Relaxed crystal structures

Li2MgTiO4 (I-4m2), relaxed in r2SCAN+rVV10:
{"group": "I-4m2", "cell": {"a": 4.028, "c": 8.65}, "sites": [["Li", "2a", 0, 0, 0], ["Li", "2c", 0, 0.5, 0.25], ["Mg", "2b", 0, 0, 0.5], ["Ti", "2d", 0, 0.5, 0.75], ["O", "4e", 0, 0, 0.2578], ["O", "4f", 0, 0.5, 0.5291]]}

Li2MgTiO4 (P2/m), relaxed in r2SCAN+rVV10:
{"group": "P2/m", "cell": {"a": 5.081, "b": 2.947, "c": 5.041, "beta": 109.06}, "sites": [["Ti", "1a", 0, 0, 0], ["Mg", "1e", 0.5, 0.5, 0], ["Li", "1f", 0, 0.5, 0.5], ["Li", "1g", 0.5, 0, 0.5], ["O", "2m", 0.2424, 0, 0.7754], ["O", "2n", 0.7701, 0.5, 0.7707]]}
